Relaxed surfaces of Zr2AsB (P63/mmc)

Miller indices refer to the conventional cell with roughly a = 3.6 Å, c = 12.7 Å. A slab's termination, or an adsorbate's site, needn't be the most stable one. Unless it was free, the lattice is the bulk crystal's, which may come from another functional.

A (10-10) slab (8 As, 8 B and 16 Zr atoms), relaxed in r2SCAN:
32
Lattice="3.5751 0 0 0 12.6927 0 0 0 28.4165" pbc="T T F"
As 1.788 9.52 7.461
Zr 0 7.81 8.639
Zr 0 11.23 8.639
B 1.788 6.501 9.635
B 1.788 12.538 9.635
Zr 0 1.214 10.599
Zr 0 5.133 10.599
As 0 9.52 10.675
As 1.788 3.173 11.292
Zr 1.788 7.71 11.677
Zr 1.788 11.329 11.677
B 0 6.353 12.678
B 0 12.686 12.678
Zr 1.788 1.334 13.66
Zr 1.788 5.012 13.66
As 1.788 9.52 13.812
As 0 3.173 14.605
Zr 0 7.681 14.757
Zr 0 11.359 14.757
B 1.788 0.006 15.739
B 1.788 6.34 15.739
Zr 0 1.363 16.739
Zr 0 4.983 16.739
As 0 9.52 17.125
As 1.788 3.173 17.741
Zr 1.788 7.56 17.817
Zr 1.788 11.479 17.817
B 0 0.155 18.781
B 0 6.191 18.781
Zr 1.788 1.463 19.777
Zr 1.788 4.883 19.777
As 0 3.173 20.955

A (10-11) slab (8 As, 8 B and 16 Zr atoms), relaxed in r2SCAN with the first 13 atoms held:
32
Lattice="3.5751 0 0 1.7875 13.0649 0 0 0 28.1022" pbc="T T F"
B 3.575 10.864 11.829
As 1.788 7.536 12.08
Zr 3.575 5.515 12.649
Zr 1.788 11.925 13.15
B 1.788 3.964 13.333
Zr 3.575 9.068 13.516
Zr 3.575 2.414 14.017
As 1.788 0.393 14.586
B 1.788 10.13 14.837
As 3.575 6.803 15.088
Zr 1.788 4.781 15.657
Zr 3.575 11.192 16.158
B 3.575 3.231 16.341
Zr 3.575 10.567 7.749
As 3.575 8.216 8.817
B 1.788 11.51 8.804
Zr 1.788 6.294 9.75
Zr 3.575 12.544 10.221
B 3.575 4.818 10.376
Zr 1.788 9.752 10.529
Zr 1.788 3.257 11.058
As 3.575 1.21 11.332
Zr 1.788 8.304 16.647
Zr 1.788 1.684 17.004
As 1.788 12.727 17.547
B 3.575 9.53 17.817
As 1.788 5.973 18.242
Zr 3.575 3.975 18.634
Zr 1.788 10.559 19.105
B 1.788 2.374 19.266
Zr 3.575 0.863 19.917
As 3.575 11.969 20.635

A (20-21) slab (14 As, 14 B and 28 Zr atoms), relaxed in r2SCAN with the first 24 atoms held:
56
Lattice="3.5751 0 0 1.7875 25.5736 0 0 0 27.8403" pbc="T T F"
Zr 1.788 19.609 11.667
B 3.575 11.85 11.761
Zr 1.788 4.091 11.854
Zr 1.788 23.239 12.11
As 1.788 8.575 12.401
B 3.575 18.149 12.529
As 3.575 2.15 12.657
Zr 1.788 13.059 12.948
Zr 3.575 6.635 13.204
B 3.575 24.449 13.297
Zr 1.788 16.69 13.391
Zr 3.575 10.265 13.647
As 1.788 21.174 13.937
B 1.788 5.175 14.066
As 3.575 14.75 14.194
Zr 3.575 0.085 14.484
Zr 3.575 19.234 14.741
B 1.788 11.475 14.834
Zr 3.575 3.716 14.927
Zr 3.575 22.865 15.183
As 3.575 8.2 15.474
B 1.788 17.775 15.602
As 1.788 1.775 15.73
Zr 3.575 12.684 16.021
As 1.788 21.96 7.724
Zr 3.575 11.05 7.763
B 1.788 12.125 8.681
Zr 3.575 20.108 8.669
As 3.575 8.834 9.109
Zr 3.575 23.528 9.106
B 1.788 18.669 9.496
Zr 3.575 13.334 9.966
Zr 1.788 7.012 10.248
Zr 3.575 17.197 10.32
B 1.788 24.718 10.263
Zr 1.788 10.59 10.597
As 1.788 15.193 10.841
As 3.575 21.551 10.889
B 3.575 5.603 11.043
Zr 1.788 0.349 11.446
Zr 1.788 6.163 16.221
B 1.788 24.197 16.303
Zr 3.575 16.323 16.446
Zr 1.788 9.98 16.68
B 3.575 4.704 17.07
As 1.788 14.38 17.22
As 3.575 20.721 17.165
Zr 3.575 25.341 17.482
Zr 1.788 18.793 17.793
Zr 1.788 3.263 17.918
B 3.575 11.187 17.858
B 3.575 17.266 18.615
As 3.575 1.384 18.832
Zr 1.788 12.4 19.008
Zr 1.788 15.844 19.435
As 3.575 13.967 20.364

A (0001) slab (4 As, 4 B and 8 Zr atoms), relaxed in r2SCAN with the first 6 atoms held:
16
Lattice="3.5751 0 0 0 6.1922 0 0 0 25.864" pbc="T T F"
As 0 2.064 12.018
As 1.788 5.16 12.018
Zr 1.788 1.032 13.846
Zr 0 4.128 13.846
B 0 0 15.191
B 1.788 3.096 15.191
Zr 0 2.067 7.673
Zr 1.788 5.162 7.673
B 0 0.002 8.766
B 1.788 3.098 8.764
Zr 1.788 1.034 10.177
Zr 0 4.133 10.18
Zr 0 2.088 16.44
Zr 1.788 5.059 16.474
As 0 4.246 18.54
As 1.788 2.51 18.667
